Relaxed structures from a DFT study of an O vacancy in amorphous Ga2O3

They can include metastable forms and reference structures, such as a clean host or a free molecule. Learned potentials proposed many of the starting structures, and made any amorphous part.

A periodic cell (Ga72O107, charge +2), relaxed in r2SCAN:
179
Lattice="12.8044 0 0 0 12.8044 0 0 0 12.8044" pbc="T T T"
O 7.52 3.868 0.014
O 6.153 1.491 0.176
Ga 7.94 2.093 0.172
O 8.576 9.422 0.199
O 10.23 12.13 0.228
O 0.115 11.378 0.272
O 4.202 6.689 0.432
O 5.425 11.246 0.516
Ga 2.768 7.849 0.63
Ga 1.748 12.647 0.558
O 11.859 8.649 0.715
Ga 8.669 11.208 0.689
O 3.608 2.691 0.95
Ga 10.013 8.621 1.05
Ga 12.625 7.062 1.324
O 3.985 9.095 1.293
O 2.466 11.039 1.274
Ga 7.189 4.932 1.448
Ga 11.517 11.718 1.433
Ga 5.274 2.268 1.639
O 0.863 3.385 1.573
O 6.843 6.72 1.611
O 10.781 3.199 1.742
O 1.586 7.178 1.844
Ga 5.172 7.693 1.802
O 8.378 1.741 1.918
O 1.96 0.822 2.136
O 5.669 4.074 2.131
O 10.255 10.393 2.155
Ga 6.027 10.809 2.23
O 7.614 11.716 2.155
O 11.636 5.887 2.349
Ga 12.188 4.059 2.392
O 6.379 9.041 2.53
Ga 2.282 2.674 2.572
O 12.146 0.055 2.713
O 8.637 4.779 2.651
O 9.443 7.75 2.678
Ga 9.36 3.007 2.878
Ga 7.621 7.766 2.925
Ga 3.071 10.658 2.92
O 5.684 1.186 3.038
Ga 9.976 6.019 3.139
Ga 7.632 0.596 3.258
O 4.686 11.424 3.331
O 2.857 4.267 3.429
Ga 4.548 4.938 3.392
O 12.673 8.475 3.373
O 4.713 6.812 3.457
Ga 1.581 7.954 3.585
Ga 1.03 0.29 3.725
O 3.039 9.052 3.817
O 9.432 12.647 3.77
Ga 9.612 10.809 3.864
Ga 11.034 0.644 4.114
O 0.096 4.021 4.094
O 1.878 11.492 4.126
O 1.9 1.833 4.39
O 7.831 2.346 4.379
O 10.453 2.384 4.381
Ga 5.033 0.01 4.556
O 7.424 7.209 4.672
Ga 1.464 5.153 4.823
O 10.246 5.38 4.814
O 2.207 6.822 4.843
O 6.853 12.512 4.753
O 5.644 4.435 4.88
Ga 12.143 9.273 4.883
Ga 4.109 8.03 5.034
O 8.287 10.168 4.999
O 11.001 10.699 5.101
O 12.489 0.313 5.208
Ga 6.21 2.701 5.344
O 5.591 9.313 5.443
Ga 11.651 3.95 5.533
O 4.808 1.537 5.634
Ga 6.287 5.978 5.645
Ga 7.323 8.755 5.739
Ga 2.224 10.843 5.826
Ga 8.969 2.174 5.894
O 10.919 8.298 5.948
O 0.874 9.403 5.9
Ga 1.723 2.533 6.074
O 12.694 5.543 6.064
Ga 7.814 11.766 6.135
O 3.987 11.902 6.117
O 2.315 4.299 6.22
O 4.889 6.914 6.35
Ga 9.257 5.2 6.352
O 9.038 0.429 6.475
O 3.245 9.377 6.524
O 12.741 2.798 6.648
O 10.038 3.531 6.612
Ga 11.745 6.882 6.792
O 7.328 2.745 6.867
O 7.603 5.646 6.853
Ga 4.945 10.247 6.937
Ga 12.413 12.386 6.878
Ga 10.458 9.813 6.988
O 1.391 11.899 7.142
Ga 4.057 0.65 7.29
O 6.358 11.436 7.327
Ga 1.661 8.492 7.392
O 2.634 1.827 7.506
O 7.822 8.346 7.456
O 8.983 10.952 7.5
O 10.316 6.073 7.607
O 11.816 10.862 7.707
O 2.706 6.97 7.835
O 11.321 0.693 7.937
Ga 2.347 5.182 7.86
O 12.801 7.775 7.998
Ga 12.084 2.365 8.315
Ga 4.518 7.316 8.282
Ga 9.601 12.7 8.251
O 5.486 1.008 8.416
O 5.077 9.089 8.49
Ga 6.975 2.121 8.554
O 3.748 4.112 8.588
Ga 7.639 6.718 8.563
O 10.296 9.199 8.815
O 5.854 6.129 8.851
Ga 8.418 9.517 8.909
Ga 1.782 11.349 8.902
O 8.023 0.622 9.05
O 1.893 9.485 9.024
O 3.297 12.372 8.97
O 1.229 4.42 9.146
Ga 6.526 12.218 9.077
Ga 2.357 2.785 9.172
O 10.828 3.336 9.244
Ga 10.304 5.105 9.184
O 0.721 1.801 9.383
O 8.507 5.289 9.389
Ga 5.235 4.493 9.544
Ga 11.451 10.627 9.557
Ga 12.436 7.74 9.793
O 7.065 10.529 9.789
O 6.706 3.396 9.873
O 8.104 7.981 9.947
O 10.038 11.795 9.922
O 0.339 11.735 10.015
O 11.431 6.217 10.182
O 4.018 7.302 10.253
Ga 5.579 9.459 10.305
O 1.218 7.02 10.438
Ga 2.589 8.468 10.479
Ga 3.787 0.342 10.563
O 3.414 2.172 10.635
Ga 0.168 0.627 10.697
O 12.135 9.322 10.741
O 5.515 12.542 10.667
Ga 0.736 5.233 10.892
O 11.273 1.114 11.019
O 3.899 9.907 11.01
Ga 10.675 2.883 11.123
Ga 7.858 4.589 11.057
O 4.766 4.736 11.326
Ga 9.692 0.113 11.395
O 12.316 3.715 11.506
O 9.758 4.508 11.474
O 9.043 1.896 11.565
Ga 5.191 6.654 11.615
O 7.022 6.126 11.685
Ga 7.911 7.844 11.802
O 6.092 8.436 11.77
O 1.971 4.232 11.934
Ga 3.634 3.494 12.042
Ga 10.785 5.952 11.98
O 3.068 12.334 12.043
O 7.976 12.265 12.114
O 1.816 8.883 12.228
O 0.952 1.186 12.286
Ga 6.211 12.559 12.33
Ga 0.135 9.678 12.376
Ga 0.743 2.982 12.613
O 12.513 6.053 12.586
O 9.578 7.159 12.638
Ga 3.752 10.619 12.722

A periodic cell (Ga72O107, charge +2), relaxed in HSE06:
179
Lattice="12.8044 0 0 0 12.8044 0 0 0 12.8044" pbc="T T T"
O 7.531 3.88 0.016
O 6.175 1.491 0.183
Ga 7.951 2.108 0.181
O 8.585 9.421 0.195
O 10.238 12.118 0.234
O 0.12 11.358 0.297
O 4.198 6.708 0.423
O 5.436 11.257 0.515
Ga 2.769 7.866 0.629
Ga 1.753 12.646 0.561
O 11.852 8.636 0.709
Ga 8.676 11.202 0.688
O 3.62 2.686 0.945
Ga 10.008 8.612 1.045
Ga 12.625 7.051 1.304
O 3.989 9.098 1.295
O 2.486 11.048 1.279
Ga 11.518 11.706 1.444
Ga 7.187 4.918 1.466
Ga 5.279 2.258 1.638
O 0.857 3.375 1.578
O 6.829 6.701 1.62
O 10.784 3.208 1.761
O 1.576 7.196 1.829
Ga 5.167 7.688 1.803
O 8.382 1.746 1.926
O 1.95 0.824 2.138
O 5.67 4.06 2.142
O 10.258 10.387 2.163
Ga 6.033 10.804 2.224
O 7.62 11.71 2.151
O 11.642 5.886 2.343
Ga 12.193 4.061 2.401
O 6.384 9.034 2.514
Ga 2.277 2.671 2.576
O 12.143 0.044 2.723
O 8.641 4.771 2.655
O 9.432 7.73 2.66
Ga 9.365 3.002 2.887
Ga 7.614 7.753 2.918
Ga 3.077 10.661 2.927
O 5.691 1.168 3.026
Ga 9.981 6.009 3.13
Ga 7.634 0.591 3.255
O 4.696 11.417 3.331
O 2.865 4.247 3.433
Ga 4.544 4.931 3.396
O 12.68 8.493 3.388
O 4.704 6.806 3.452
Ga 1.578 7.954 3.574
Ga 1.026 0.285 3.728
O 3.035 9.049 3.813
O 9.433 12.64 3.777
Ga 9.616 10.806 3.869
Ga 11.032 0.638 4.118
O 0.088 4.034 4.104
O 1.892 11.499 4.135
O 1.878 1.835 4.39
O 7.822 2.343 4.385
O 10.443 2.371 4.383
Ga 5.047 0.006 4.55
O 7.408 7.219 4.666
O 6.86 12.508 4.749
Ga 1.441 5.162 4.844
O 10.24 5.382 4.808
O 2.192 6.815 4.822
O 5.644 4.439 4.883
Ga 12.15 9.272 4.901
Ga 4.115 8.042 5.027
O 8.29 10.171 5.004
O 10.996 10.684 5.109
O 12.482 0.297 5.211
Ga 6.211 2.707 5.35
O 5.591 9.313 5.446
Ga 11.645 3.957 5.541
O 4.818 1.531 5.624
Ga 6.283 5.983 5.643
Ga 7.322 8.76 5.733
Ga 2.224 10.845 5.835
Ga 8.96 2.174 5.893
O 0.878 9.408 5.918
O 10.934 8.303 5.971
Ga 1.714 2.536 6.072
O 12.677 5.546 6.068
Ga 7.815 11.77 6.136
O 3.991 11.905 6.124
O 2.295 4.302 6.23
Ga 9.259 5.208 6.347
O 4.887 6.924 6.338
O 9.028 0.436 6.482
O 3.248 9.384 6.522
O 12.734 2.801 6.649
O 10.027 3.536 6.596
O 7.608 5.661 6.839
Ga 11.746 6.885 6.814
O 7.323 2.747 6.87
Ga 4.947 10.253 6.933
Ga 12.412 12.385 6.884
Ga 10.456 9.823 6.991
O 1.387 11.892 7.15
Ga 4.06 0.654 7.281
O 6.361 11.437 7.324
O 7.813 8.35 7.449
Ga 1.668 8.496 7.4
O 2.636 1.829 7.496
O 8.982 10.96 7.498
O 10.319 6.063 7.606
O 11.811 10.868 7.713
O 2.712 6.968 7.832
O 11.316 0.692 7.931
Ga 2.363 5.178 7.87
O 0.009 7.769 8.012
Ga 12.08 2.359 8.312
Ga 4.519 7.327 8.272
Ga 9.595 12.702 8.253
O 5.484 1.005 8.408
O 5.069 9.096 8.486
Ga 6.967 2.121 8.553
O 3.757 4.104 8.581
Ga 7.632 6.719 8.557
O 5.846 6.133 8.834
O 10.279 9.219 8.816
Ga 8.405 9.518 8.899
Ga 1.78 11.351 8.908
O 8.015 0.626 9.043
O 1.904 9.487 9.028
O 3.285 12.381 8.981
Ga 6.526 12.22 9.073
Ga 2.362 2.777 9.166
O 10.838 3.343 9.24
O 1.257 4.418 9.162
Ga 10.297 5.106 9.187
O 0.718 1.802 9.376
O 8.502 5.294 9.383
Ga 5.234 4.503 9.544
Ga 11.441 10.627 9.557
Ga 12.452 7.732 9.805
O 7.052 10.528 9.777
O 6.704 3.407 9.863
O 8.097 7.982 9.934
O 10.046 11.813 9.923
O 0.337 11.739 10.014
O 11.415 6.231 10.174
O 4.025 7.317 10.249
Ga 5.573 9.457 10.301
O 1.224 7.007 10.449
Ga 2.594 8.473 10.483
Ga 3.79 0.342 10.567
O 3.409 2.171 10.633
Ga 0.168 0.63 10.691
O 12.142 9.323 10.733
O 5.523 12.558 10.667
Ga 0.75 5.22 10.904
O 11.278 1.118 11.02
O 3.904 9.906 11.026
Ga 10.68 2.884 11.114
Ga 7.854 4.595 11.051
O 4.751 4.74 11.319
Ga 9.705 0.113 11.409
O 12.319 3.709 11.51
O 9.757 4.509 11.452
O 9.06 1.892 11.586
Ga 5.187 6.659 11.612
O 7.013 6.128 11.665
Ga 7.91 7.841 11.783
O 6.098 8.433 11.755
Ga 3.632 3.488 12.04
O 1.967 4.217 11.951
Ga 10.776 5.957 11.96
O 3.076 12.341 12.05
O 7.988 12.256 12.114
O 1.809 8.879 12.223
O 0.948 1.176 12.284
Ga 6.229 12.564 12.325
Ga 0.13 9.673 12.376
Ga 0.737 2.969 12.62
O 12.499 6.049 12.571
O 9.571 7.162 12.619
Ga 3.766 10.634 12.729

A periodic cell (Ga72O107), relaxed in r2SCAN:
179
Lattice="12.8044 0 0 0 12.8044 0 0 0 12.8044" pbc="T T T"
Ga 7.874 1.774 0.046
Ga 0.569 3.147 0.098
O 8.546 9.414 0.061
O 0.167 11.749 0.051
O 6.077 1.306 0.187
Ga 2.945 7.563 0.304
O 10.252 12.111 0.26
O 5.298 11.038 0.478
Ga 11.728 0.374 0.649
Ga 1.841 12.628 0.594
O 11.123 2.294 0.749
O 11.809 8.804 0.705
O 4.421 6.334 0.832
O 3.654 2.592 0.875
Ga 8.721 11.175 0.856
Ga 7.377 4.913 1.142
Ga 9.957 8.648 1.071
O 4 8.869 1.135
Ga 12.588 7.2 1.17
O 2.437 10.972 1.327
O 1.577 7.287 1.48
Ga 5.323 2.281 1.602
O 8.492 1.623 1.796
O 0.931 3.436 1.882
O 6.928 6.562 1.88
O 5.938 4.015 1.999
O 9.165 4.558 2.019
Ga 5.186 7.627 1.965
Ga 9.894 2.812 2.068
O 7.419 11.806 2.093
O 2.109 0.743 2.196
O 9.662 10.156 2.22
Ga 5.941 10.739 2.208
O 11.875 5.887 2.352
O 12.21 0.225 2.494
Ga 2.47 2.531 2.595
O 6.415 8.984 2.584
O 9.541 7.553 2.681
O 5.659 1.205 3.046
Ga 0.495 4.838 2.954
Ga 10.142 5.827 2.997
Ga 7.742 7.743 2.997
Ga 2.966 10.625 3.002
Ga 7.592 0.604 3.242
Ga 4.785 4.889 3.216
Ga 1.657 7.813 3.307
O 4.622 11.355 3.344
O 12.777 8.482 3.353
O 3.439 3.762 3.452
O 4.675 6.747 3.602
Ga 0.961 0.345 3.695
O 1.652 6.028 3.749
Ga 10.984 0.55 3.836
O 10.679 2.402 3.758
O 3.026 8.934 3.783
O 9.361 12.571 3.763
Ga 9.509 10.719 3.924
O 1.792 11.528 4.143
O 1.743 1.887 4.418
O 7.748 2.19 4.392
Ga 4.966 12.802 4.537
O 0.132 4.159 4.604
O 10.258 5.18 4.705
O 5.874 4.437 4.751
O 7.455 7.224 4.753
O 6.773 12.461 4.767
Ga 12.186 9.211 4.876
O 12.301 0.272 5.094
Ga 4.027 7.85 5.103
O 8.145 10.109 5.07
O 10.921 10.569 5.085
Ga 6.106 2.662 5.205
Ga 11.383 3.431 5.211
Ga 1.081 5.902 5.537
O 4.71 1.57 5.58
Ga 6.444 5.89 5.648
O 5.415 9.182 5.596
Ga 7.201 8.712 5.842
O 2.347 7.374 5.876
Ga 2.085 11.005 5.891
Ga 8.628 1.989 5.981
Ga 1.545 2.856 5.981
O 10.955 8.209 5.981
O 0.746 9.623 6.021
Ga 7.7 11.666 6.146
O 3.918 12.023 6.062
Ga 9.358 5.059 6.301
O 9.89 3.246 6.388
O 5.005 6.722 6.4
O 8.934 0.278 6.479
O 2.059 4.62 6.476
O 12.566 2.793 6.673
Ga 11.952 6.775 6.668
Ga 12.284 12.436 6.815
O 7.132 2.699 6.874
O 7.738 5.579 6.91
O 3.091 9.761 6.851
Ga 10.479 9.731 6.983
Ga 4.821 10.299 6.997
Ga 3.924 0.769 7.218
O 1.268 12.113 7.157
Ga 1.692 8.491 7.338
O 2.534 2.017 7.4
O 6.276 11.375 7.374
O 10.611 5.715 7.484
O 7.775 8.264 7.537
O 8.925 10.828 7.538
O 11.701 10.933 7.699
O 11.182 0.688 7.923
O 0.057 7.684 8.025
Ga 2.509 5.308 8.141
Ga 4.726 7.299 8.13
Ga 9.519 12.603 8.246
O 5.348 0.973 8.423
Ga 11.999 2.303 8.356
O 2.937 7.066 8.466
O 5.134 9.02 8.536
Ga 6.837 2.049 8.559
O 3.857 4.079 8.578
Ga 7.691 6.656 8.642
O 10.362 9.128 8.825
Ga 1.719 11.353 8.847
O 3.195 12.435 8.938
O 7.919 0.553 9.001
Ga 8.462 9.452 8.958
Ga 2.306 2.77 9.137
O 5.874 6.203 9.118
O 1.715 9.503 9.058
Ga 6.46 12.145 9.104
Ga 10.377 4.998 9.184
O 1.37 4.47 9.348
O 0.671 1.801 9.413
O 10.796 3.225 9.375
O 8.569 5.224 9.442
Ga 5.264 4.47 9.613
Ga 11.484 10.682 9.56
O 6.718 3.361 9.85
Ga 12.27 7.832 9.77
O 7.086 10.468 9.844
O 9.987 11.758 9.91
O 8.204 7.898 10.009
O 0.307 11.813 9.968
O 11.234 6.311 10.159
Ga 5.607 9.398 10.343
Ga 3.76 0.314 10.544
O 1.005 7.101 10.538
Ga 2.428 8.473 10.484
O 3.32 2.155 10.629
O 5.49 12.498 10.674
Ga 0.292 0.649 10.809
O 12.056 9.421 10.8
O 3.927 9.864 10.896
Ga 0.776 5.285 11.031
Ga 7.931 4.431 11.071
O 11.378 0.941 11.325
O 9.043 1.76 11.435
Ga 10.732 2.772 11.427
O 4.765 4.658 11.377
O 3.489 7.171 11.371
Ga 9.634 12.782 11.401
O 12.377 3.713 11.492
O 9.781 4.414 11.608
O 6.082 8.191 11.675
Ga 10.72 5.95 11.938
Ga 5.222 6.46 11.92
Ga 7.951 7.814 11.854
O 7.156 5.942 12.024
O 3.027 12.277 12.007
Ga 3.528 3.455 12.055
O 1.933 4.335 12.208
O 1.816 9.212 12.193
O 7.937 12.263 12.24
Ga 0.109 9.938 12.413
Ga 6.12 12.362 12.379
O 0.906 1.329 12.505
O 12.424 6.034 12.568
O 7.505 3.569 12.683
O 9.582 7.138 12.705
Ga 3.556 10.391 12.679

A periodic cell (Ga72O107), relaxed in HSE06:
179
Lattice="12.8044 0 0 0 12.8044 0 0 0 12.8044" pbc="T T T"
Ga 7.882 1.814 0.065
Ga 0.541 3.125 0.106
O 8.556 9.401 0.061
O 0.161 11.732 0.069
O 6.106 1.31 0.197
Ga 2.951 7.579 0.305
O 10.252 12.121 0.269
O 5.306 11.062 0.485
Ga 1.832 12.617 0.598
Ga 11.732 0.368 0.664
O 11.809 8.786 0.695
O 11.145 2.282 0.769
O 4.424 6.349 0.825
O 3.666 2.589 0.872
Ga 8.729 11.162 0.854
Ga 12.597 7.186 1.144
Ga 9.958 8.635 1.065
O 4.009 8.876 1.132
Ga 7.387 4.892 1.184
O 2.451 10.975 1.335
O 1.578 7.293 1.474
Ga 5.323 2.269 1.609
O 8.499 1.634 1.806
O 0.934 3.45 1.878
O 6.928 6.544 1.877
O 5.943 3.998 2.02
O 9.182 4.543 2.031
Ga 5.184 7.626 1.965
Ga 9.916 2.799 2.081
O 7.435 11.794 2.098
O 2.093 0.75 2.191
O 9.661 10.142 2.221
Ga 5.95 10.739 2.207
O 11.884 5.89 2.339
O 12.212 0.216 2.507
Ga 2.46 2.534 2.59
O 6.422 8.975 2.564
O 9.531 7.536 2.66
O 5.662 1.176 3.033
Ga 0.495 4.841 2.959
Ga 10.156 5.825 2.991
Ga 7.738 7.731 2.986
Ga 2.975 10.626 3.01
Ga 7.592 0.599 3.246
Ga 4.789 4.88 3.229
Ga 1.645 7.819 3.3
O 4.634 11.345 3.349
O 3.445 3.752 3.438
O 12.777 8.494 3.371
O 4.679 6.74 3.594
Ga 0.964 0.342 3.699
O 1.645 6.037 3.748
Ga 10.991 0.537 3.85
O 10.688 2.388 3.77
O 3.025 8.926 3.768
O 9.367 12.568 3.769
Ga 9.502 10.716 3.919
O 1.811 11.536 4.152
O 1.725 1.895 4.413
O 7.733 2.183 4.405
Ga 4.976 12.798 4.538
O 0.122 4.172 4.604
O 10.261 5.186 4.696
O 7.446 7.233 4.742
O 5.872 4.439 4.765
O 6.778 12.458 4.767
Ga 12.188 9.216 4.892
O 12.306 0.248 5.1
Ga 4.028 7.847 5.09
O 8.14 10.115 5.073
O 10.906 10.556 5.084
Ga 6.109 2.67 5.231
Ga 11.385 3.432 5.209
Ga 1.094 5.912 5.538
O 4.721 1.569 5.576
Ga 6.451 5.896 5.647
O 5.408 9.18 5.598
Ga 7.194 8.718 5.83
O 2.358 7.383 5.872
Ga 2.086 11.014 5.901
Ga 8.623 1.998 5.987
Ga 1.542 2.854 5.983
O 10.964 8.219 6.001
O 0.752 9.628 6.027
O 3.917 12.035 6.063
Ga 7.697 11.673 6.15
Ga 9.373 5.072 6.292
O 9.886 3.256 6.37
O 5.013 6.73 6.389
O 8.918 0.293 6.49
O 2.051 4.616 6.477
O 12.563 2.788 6.666
Ga 11.962 6.79 6.682
Ga 12.285 12.432 6.825
O 7.133 2.707 6.888
O 7.757 5.596 6.893
O 3.091 9.775 6.858
Ga 10.466 9.743 6.985
Ga 4.822 10.29 7.002
Ga 3.929 0.775 7.211
O 1.263 12.104 7.173
Ga 1.701 8.495 7.338
O 2.536 2.015 7.399
O 6.266 11.379 7.373
O 10.63 5.707 7.476
O 7.759 8.271 7.526
O 8.914 10.844 7.532
O 11.691 10.936 7.701
O 11.177 0.69 7.914
O 0.065 7.698 8.037
Ga 2.51 5.291 8.143
Ga 4.72 7.295 8.118
Ga 9.512 12.608 8.248
Ga 11.997 2.3 8.347
O 5.349 0.975 8.417
O 2.938 7.045 8.447
O 5.12 9.013 8.539
Ga 6.832 2.055 8.569
O 3.856 4.07 8.583
Ga 7.684 6.663 8.634
O 10.326 9.158 8.822
Ga 8.438 9.461 8.943
Ga 1.716 11.35 8.862
O 7.911 0.559 9.001
O 3.184 12.439 8.955
Ga 2.304 2.757 9.14
O 5.871 6.197 9.092
O 1.737 9.5 9.066
Ga 6.452 12.154 9.101
Ga 10.375 5.007 9.175
O 0.662 1.798 9.411
O 10.801 3.234 9.361
O 1.377 4.455 9.352
O 8.573 5.24 9.431
Ga 5.257 4.478 9.616
Ga 11.461 10.671 9.557
O 6.719 3.38 9.846
Ga 12.31 7.813 9.788
O 7.065 10.472 9.826
O 9.989 11.777 9.911
O 8.185 7.909 9.994
O 0.298 11.806 9.974
O 11.236 6.315 10.149
Ga 5.6 9.396 10.341
O 1.028 7.077 10.548
Ga 2.434 8.487 10.502
Ga 3.756 0.309 10.556
O 3.314 2.149 10.632
O 5.493 12.518 10.679
Ga 0.269 0.646 10.802
O 12.065 9.411 10.785
O 3.931 9.873 10.913
Ga 0.781 5.261 11.034
Ga 7.925 4.459 11.065
O 11.361 0.951 11.312
Ga 10.724 2.773 11.392
O 4.746 4.666 11.372
O 3.501 7.192 11.375
Ga 9.628 12.781 11.414
O 9.038 1.757 11.456
O 12.363 3.708 11.498
O 9.777 4.413 11.582
O 6.085 8.2 11.669
Ga 7.949 7.816 11.838
Ga 10.716 5.947 11.92
Ga 5.227 6.468 11.92
O 7.145 5.959 11.989
O 3.025 12.28 12.019
Ga 3.523 3.45 12.055
O 1.917 4.3 12.206
O 1.81 9.21 12.198
O 7.947 12.22 12.23
Ga 0.103 9.931 12.409
Ga 6.142 12.37 12.375
O 0.876 1.309 12.507
O 12.417 6.025 12.551
O 7.512 3.6 12.687
O 9.581 7.133 12.685
Ga 3.574 10.406 12.691

A periodic cell (Ga72O107), relaxed in r2SCAN:
179
Lattice="12.8044 0 0 0 12.8044 0 0 0 12.8044" pbc="T T T"
O 0.161 11.802 0.032
Ga 0.445 3.014 0.059
O 8.529 9.383 0.055
Ga 7.95 1.875 0.171
O 10.275 12.116 0.2
Ga 2.91 7.605 0.299
O 6.179 1.304 0.353
O 5.32 11.072 0.443
O 11.526 2.118 0.457
Ga 1.869 12.683 0.509
O 11.803 8.851 0.732
Ga 11.714 0.291 0.782
O 3.67 2.536 0.837
O 4.378 6.364 0.814
Ga 8.728 11.162 0.786
Ga 7.296 5.04 1.072
Ga 9.949 8.637 1.059
O 4.007 8.916 1.089
Ga 12.603 7.261 1.259
O 2.439 11.018 1.281
O 1.599 7.353 1.53
Ga 5.309 2.373 1.653
O 0.927 3.428 1.839
O 6.891 6.71 1.782
O 8.523 1.645 1.922
Ga 5.147 7.665 1.947
O 5.917 4.123 1.964
O 7.408 11.797 2.057
O 2.008 0.762 2.153
O 9.677 10.195 2.166
Ga 5.912 10.747 2.167
O 8.895 4.665 2.257
O 11.763 5.89 2.334
Ga 2.43 2.536 2.55
O 12.149 0.146 2.591
O 6.351 9.031 2.646
O 9.503 7.631 2.722
Ga 0.337 4.768 2.896
Ga 9.069 3.009 3.032
Ga 7.69 7.793 2.999
Ga 2.945 10.642 2.951
Ga 10.074 5.906 3.061
Ga 7.586 0.496 3.217
O 5.779 1.436 3.203
Ga 4.734 4.938 3.199
O 4.601 11.448 3.29
O 3.654 3.533 3.398
Ga 1.714 7.706 3.428
O 12.8 8.359 3.372
O 4.623 6.772 3.579
Ga 0.94 0.336 3.704
O 1.609 5.866 3.662
O 3.046 8.965 3.733
O 9.334 12.541 3.786
Ga 10.943 0.548 3.917
O 10.601 2.389 3.93
Ga 9.533 10.687 3.89
O 1.823 11.543 4.148
O 1.695 1.905 4.397
O 7.898 2.333 4.373
O 0.002 4.16 4.585
Ga 4.944 12.698 4.641
O 5.853 4.425 4.707
O 10.111 5.119 4.714
O 7.441 7.193 4.74
Ga 12.184 9.168 4.844
O 6.784 12.501 4.782
Ga 5.979 2.589 4.963
O 8.166 10.101 5.04
O 10.954 10.552 5.035
O 12.307 0.282 5.133
Ga 4.007 7.968 5.13
Ga 11.36 3.393 5.354
Ga 1.006 5.786 5.46
O 4.651 1.477 5.587
Ga 6.392 5.872 5.638
O 5.495 9.22 5.565
O 2.239 7.337 5.652
Ga 7.246 8.691 5.835
Ga 2.102 10.908 5.867
Ga 1.544 2.782 6.009
O 10.946 8.192 5.954
O 0.737 9.588 6.002
Ga 8.582 2.023 6.081
Ga 7.732 11.647 6.141
O 3.929 11.912 6.138
O 2.043 4.563 6.414
Ga 9.298 5.088 6.356
O 4.968 6.765 6.364
O 8.93 0.295 6.464
O 9.838 3.278 6.51
O 3.174 9.537 6.637
O 12.566 2.782 6.721
Ga 11.938 6.753 6.66
O 6.995 2.632 6.776
Ga 12.321 12.408 6.831
O 7.658 5.575 6.936
Ga 10.499 9.709 6.974
Ga 4.854 10.26 7.001
O 1.315 12.046 7.135
Ga 3.904 0.712 7.262
Ga 1.687 8.408 7.276
O 2.545 1.983 7.403
O 6.305 11.375 7.364
O 10.562 5.77 7.502
O 7.79 8.264 7.54
O 8.954 10.822 7.503
O 11.727 10.9 7.689
O 11.185 0.664 7.888
O 0.039 7.681 8.001
Ga 2.517 5.252 8.074
Ga 4.698 7.293 8.112
Ga 9.529 12.601 8.239
O 2.889 7.036 8.303
O 5.343 0.939 8.43
Ga 11.973 2.269 8.415
Ga 6.793 2.061 8.515
O 3.902 4.078 8.5
O 5.109 9.016 8.524
Ga 7.664 6.669 8.662
O 10.367 9.108 8.808
Ga 1.728 11.337 8.852
O 3.211 12.415 8.936
O 7.934 0.587 8.977
O 1.799 9.486 8.969
Ga 8.479 9.461 8.962
Ga 2.305 2.757 9.138
O 5.839 6.226 9.127
Ga 6.485 12.158 9.105
Ga 10.371 5.026 9.207
O 10.768 3.259 9.345
O 1.423 4.46 9.338
O 0.699 1.77 9.359
O 8.554 5.239 9.45
Ga 5.251 4.467 9.609
Ga 11.472 10.669 9.55
O 6.718 3.365 9.82
Ga 12.257 7.815 9.762
O 7.077 10.467 9.819
O 9.926 11.684 9.889
O 8.195 7.912 10.018
O 0.314 11.767 9.957
O 11.19 6.349 10.187
Ga 5.606 9.399 10.334
Ga 3.798 0.333 10.527
O 1.012 7.091 10.488
Ga 2.401 8.5 10.475
O 3.408 2.177 10.566
O 5.541 12.563 10.687
Ga 0.267 0.629 10.768
O 12.06 9.414 10.79
O 11.298 0.98 10.861
O 3.924 9.874 10.87
Ga 7.956 4.418 11.069
Ga 0.816 5.283 11.058
Ga 9.66 0.012 11.349
Ga 10.785 2.749 11.418
O 12.379 3.816 11.432
O 4.736 4.668 11.364
O 3.455 7.196 11.353
O 9.06 1.775 11.547
O 9.799 4.404 11.619
O 6.065 8.186 11.658
Ga 5.172 6.475 11.896
Ga 7.939 7.797 11.862
Ga 3.491 3.436 12.038
O 7.135 5.945 12.008
Ga 10.767 5.928 11.982
O 3.091 12.261 11.976
O 1.911 4.296 12.226
O 1.794 9.235 12.169
O 7.967 12.202 12.186
O 1.149 1.346 12.257
Ga 0.09 9.96 12.408
Ga 6.173 12.421 12.389
O 12.461 6.129 12.607
Ga 3.581 10.429 12.645
O 7.499 3.618 12.706
O 9.573 7.096 12.746
